Relaxed surfaces of BiSnSe2 (P4/mmm)

Miller indices refer to the conventional cell with roughly a = 4.2 Å, c = 6.0 Å. A slab's termination, or an adsorbate's site, needn't be the most stable one. Unless it was free, the lattice is the bulk crystal's, which may come from another functional.

A (201) slab (14 Bi, 28 Se and 14 Sn atoms), relaxed in r2SCAN+rVV10:
56
Lattice="8.5541 0 0 0 12.8384 0 0 0 28.5745" pbc="T T F"
Se 0.055 2.105 7.007
Bi 8.401 4.848 7.089
Sn 2.287 8.399 7.444
Bi 2.6 5.365 7.527
Se 6.509 11.922 8.382
Se 2.219 12.022 8.398
Sn 6.595 1.828 8.895
Sn 1.972 1.94 8.939
Se 0.232 8.489 9.227
Se 4.269 8.545 9.376
Bi 0.102 11.173 10.03
Bi 4.358 11.364 10.126
Se 6.468 5.017 10.423
Se 2.285 5.088 10.513
Se 8.526 1.516 10.898
Se 4.401 1.333 11.331
Sn 6.422 7.699 11.285
Sn 2.266 7.823 11.256
Bi 0.004 4.303 12.17
Bi 4.404 4.315 12.245
Se 6.503 10.731 12.391
Se 2.24 10.758 12.409
Sn 6.376 0.735 13.176
Sn 2.282 0.755 13.212
Se 4.469 7.145 13.242
Se 8.549 7.01 13.404
Se 2.25 3.572 14.322
Se 6.527 3.567 14.252
Bi 4.37 9.94 14.277
Bi 0.093 10.037 14.298
Se 4.272 0.129 15.171
Se 0.192 12.832 15.333
Sn 2.099 6.404 15.399
Sn 6.559 6.384 15.362
Se 2.226 9.246 16.184
Se 6.518 9.219 16.165
Bi 0.127 2.824 16.329
Bi 4.281 2.835 16.405
Se 0.123 5.806 17.243
Sn 6.543 12.155 17.318
Sn 2.145 12.278 17.29
Se 4.249 5.623 17.676
Se 6.562 2.05 18.061
Se 2.191 2.122 18.152
Bi 0.081 8.613 18.448
Bi 4.38 8.804 18.544
Se 8.546 11.433 19.199
Se 4.509 11.488 19.347
Sn 6.249 5.199 19.635
Sn 2.318 5.311 19.679
Se 6.496 7.956 20.176
Se 2.232 8.055 20.192
Bi 6.878 1.774 21.048
Sn 6.564 11.578 21.13
Bi 4.124 2.291 21.486
Se 4.332 5.034 21.567

A (201) slab (7 Bi, 14 Se and 7 Sn atoms), relaxed in r2SCAN+rVV10 with the first 12 atoms held:
28
Lattice="4.277 0 0 0 12.8384 0 0 0 27.5663" pbc="T T F"
Se 2.139 4.994 11.263
Bi 0 11.414 11.263
Se 0 1.429 12.271
Sn 2.139 7.848 12.271
Bi 0 4.282 13.279
Se 2.139 10.701 13.279
Sn 2.139 0.716 14.287
Se 0 7.135 14.287
Se 2.139 3.569 15.295
Bi 0 9.989 15.295
Se 0 0.004 16.304
Sn 2.139 6.423 16.304
Bi 0 0.046 7.206
Se 2.139 6.398 7.378
Se 0 2.53 8.211
Sn 2.139 9.06 8.184
Bi 0 5.611 9.018
Se 2.139 12.103 9.414
Se 0 8.587 10.006
Sn 2.139 2.059 10.138
Se 2.139 9.258 17.027
Bi 0 2.635 17.62
Se 0 5.686 18.162
Sn 2.139 11.939 18.659
Se 2.139 1.966 19.295
Bi 0 8.548 19.498
Se 0 11.23 20.35
Sn 2.139 6.657 20.455

A (211) slab (14 Bi, 28 Se and 14 Sn atoms), relaxed in r2SCAN+rVV10:
56
Lattice="8.5568 0 0 -4.2702 14.189 0 0 0 27.2269" pbc="T T F"
Bi 1.163 0.791 6.952
Sn 2.741 13.791 7.426
Se 2.295 4.639 8.183
Se 6.514 4.56 8.212
Se 4.164 11.644 8.231
Se 0.145 11.494 8.382
Sn 4.337 2.8 8.763
Bi 0.244 2.913 8.862
Bi 2.242 9.811 9.011
Sn -1.871 9.689 9.171
Se 2.099 0.535 9.716
Se 6.527 0.591 10.045
Se 4.373 7.508 10.054
Se -0.026 7.733 10.162
Sn 2.301 5.714 10.746
Bi 6.491 5.757 10.713
Bi 0.055 12.921 10.804
Sn 4.397 12.952 10.802
Se 4.3 3.623 11.457
Se 2.137 10.84 11.68
Se -2.041 10.865 11.667
Se 0.028 3.819 12.056
Bi 4.279 8.916 12.635
Bi 2.201 1.924 12.672
Sn 6.525 1.895 12.654
Sn 0.044 8.958 12.702
Se 2.141 7.092 13.613
Se 6.419 7.092 13.613
Se 0.005 14.187 13.613
Se 4.284 14.187 13.613
Sn 4.237 5.226 14.525
Bi 0.002 5.268 14.592
Sn -2.244 12.289 14.573
Bi 2.08 12.26 14.555
Se 4.253 10.365 15.17
Se 2.144 3.344 15.546
Se 6.322 3.319 15.56
Se -0.019 10.562 15.77
Sn -0.115 1.232 16.425
Bi 4.226 1.263 16.423
Bi -2.21 8.427 16.514
Sn 1.98 8.47 16.481
Se 4.307 6.451 17.065
Se -0.092 6.676 17.173
Se -2.246 13.593 17.182
Se 2.182 13.649 17.511
Sn 6.153 4.495 18.056
Bi 2.039 4.373 18.216
Bi 4.037 11.271 18.364
Sn -0.056 11.384 18.464
Se 4.136 2.69 18.845
Se 0.118 2.54 18.996
Se 1.986 9.545 19.044
Se -2.233 9.624 19.015
Sn 1.54 0.393 19.801
Bi 3.118 13.393 20.275

A (113) slab (14 Bi, 28 Se and 14 Sn atoms), relaxed in r2SCAN+rVV10 with the first 20 atoms held:
56
Lattice="11.3181 0 0 -3.2326 11.6574 0 0 0 26.2083" pbc="T T F"
Se 9.704 2.691 11.426
Sn 8.896 5.605 11.426
Se 8.088 8.52 11.426
Sn 7.279 11.434 11.426
Bi 3.237 0.898 12.265
Se 2.429 3.812 12.265
Bi 1.62 6.726 12.265
Se 0.812 9.641 12.265
Sn 7.279 2.019 13.104
Se 6.471 4.933 13.104
Sn 5.663 7.847 13.104
Se 4.855 10.762 13.104
Se 0.812 0.225 13.943
Bi 0.004 3.14 13.943
Se -0.804 6.054 13.943
Bi -1.612 8.968 13.943
Se 4.855 1.346 14.783
Sn 4.047 4.261 14.783
Se 3.239 7.175 14.783
Sn 2.431 10.089 14.783
Bi -2.135 9.119 6.986
Sn 2.61 0.084 7.392
Se -0.673 2.953 7.392
Se 3.263 4.081 8.216
Sn 2.361 6.677 8.198
Se 1.5 10.071 8.162
Bi 8.508 2.488 8.778
Bi 6.917 8.512 8.803
Se 7.329 5.059 9.029
Se 5.594 10.95 9.001
Sn 0.919 3.325 9.577
Sn -0.644 9.042 9.583
Se 0.126 6.213 9.79
Se 1.666 0.43 9.935
Bi 4.958 4.46 10.413
Bi 3.207 10.372 10.382
Se 3.849 7.425 10.459
Se 5.65 1.633 10.771
Se 7.299 8.328 15.439
Se 9.064 2.55 15.748
Bi 6.342 11.133 15.822
Bi 7.905 5.374 15.851
Se -0.189 9.317 16.347
Se 1.5 3.588 16.412
Sn 0.797 6.444 16.556
Sn 2.363 0.612 16.67
Se 4.047 10.628 17.148
Se 5.666 4.606 17.159
Bi 6.089 1.65 17.331
Se -1.64 5.921 17.941
Se 11.276 0.094 18.03
Sn -0.615 2.794 18.019
Sn -1.93 8.598 18.347
Se 4.004 0.968 18.796
Bi 2.407 6.928 19.032
Bi 0.766 9.039 19.796

A (111) slab (12 Bi, 24 Se and 12 Sn atoms), relaxed in r2SCAN+rVV10:
48
Lattice="6.0487 0 0 0 13.5321 0 0 0 30.6923" pbc="T T F"
Sn 0 0.592 7.24
Se 3.024 1.206 7.449
Bi 0 11.194 8.15
Bi 3.024 3.79 8.368
Se 0 4.038 8.747
Se 3.024 11.017 8.67
Sn 0 6.683 9.764
Se 0 0.098 9.915
Sn 3.024 13.504 9.929
Se 3.024 6.889 9.967
Se 3.024 2.994 11.064
Bi 3.024 9.539 11.095
Bi 0 2.692 11.319
Se 0 9.578 11.381
Sn 3.024 5.608 12.416
Se 0 5.694 12.355
Sn 0 12.134 12.801
Se 3.024 12.099 12.884
Bi 0 8.171 13.849
Bi 3.024 1.428 13.878
Se 3.024 8.213 13.996
Se 0 1.321 14.14
Sn 0 4.06 15.332
Se 0 10.911 15.321
Se 3.024 3.987 15.372
Sn 3.024 10.837 15.361
Se 3.024 0.044 16.552
Se 0 6.685 16.696
Bi 3.024 6.727 16.844
Bi 0 13.47 16.815
Se 0 2.799 17.808
Sn 3.024 2.764 17.891
Se 3.024 9.204 18.337
Sn 0 9.29 18.276
Se 3.024 5.319 19.311
Bi 3.024 12.206 19.373
Bi 0 5.358 19.597
Se 0 11.903 19.628
Se 0 8.009 20.725
Se 3.024 1.268 20.777
Sn 0 1.394 20.763
Sn 3.024 8.215 20.928
Se 3.024 10.859 21.945
Se 0 3.881 22.022
Bi 0 11.107 22.324
Bi 3.024 3.704 22.542
Se 0 0.16 23.244
Sn 3.024 0.773 23.452

A (101) slab (15 Bi, 30 Se and 15 Sn atoms), relaxed in r2SCAN+rVV10 with the first 24 atoms held:
60
Lattice="7.4112 0 0 0 12.8311 0 0 0 30.1782" pbc="T T F"
Se 4.946 0 12.469
Se 1.24 2.139 12.469
Se 4.946 4.277 12.469
Se 1.24 6.416 12.469
Se 4.946 8.554 12.469
Se 1.24 10.693 12.469
Bi 0.006 0 14.216
Sn 3.712 2.139 14.216
Bi 0.006 4.277 14.216
Sn 3.712 6.416 14.216
Bi 0.006 8.554 14.216
Sn 3.712 10.693 14.216
Se 2.478 0 15.962
Se 6.183 2.139 15.962
Se 2.478 4.277 15.962
Se 6.183 6.416 15.962
Se 2.478 8.554 15.962
Se 6.183 10.693 15.962
Bi 4.949 0 17.709
Sn 1.244 2.139 17.709
Bi 4.949 4.277 17.709
Sn 1.244 6.416 17.709
Bi 4.949 8.554 17.709
Sn 1.244 10.693 17.709
Bi 5.674 2.203 5.569
Sn 2.927 1.579 6.418
Bi 3.946 8.99 6.409
Bi 5.307 12.358 6.399
Sn 2.082 11.34 6.797
Sn 1.688 7.073 7.117
Se 3.769 10.462 8.811
Se 0.078 4.295 9.021
Se 3.591 6.384 8.995
Se 0.232 8.54 8.972
Se 0.106 0.084 9.118
Se 3.673 2.145 9.071
Bi 2.404 4.286 10.467
Bi 2.466 0.105 10.583
Sn 6.293 2.227 10.589
Sn 6.341 6.403 10.572
Bi 2.518 8.58 10.565
Sn 6.309 10.914 10.665
Se 7.36 0.003 19.232
Se 7.363 4.277 19.229
Se 7.361 8.551 19.233
Se 3.715 2.148 19.269
Se 3.701 6.453 19.282
Se 3.714 10.707 19.266
Sn 6.135 2.144 21.339
Sn 6.134 6.425 21.338
Sn 6.141 10.701 21.341
Bi 2.492 0.008 21.458
Bi 2.492 4.284 21.455
Bi 2.499 8.552 21.458
Se 4.883 0.006 22.773
Se 1.265 2.153 22.805
Se 4.882 4.284 22.77
Se 1.263 6.422 22.807
Se 4.89 8.557 22.776
Se 1.26 10.71 22.803
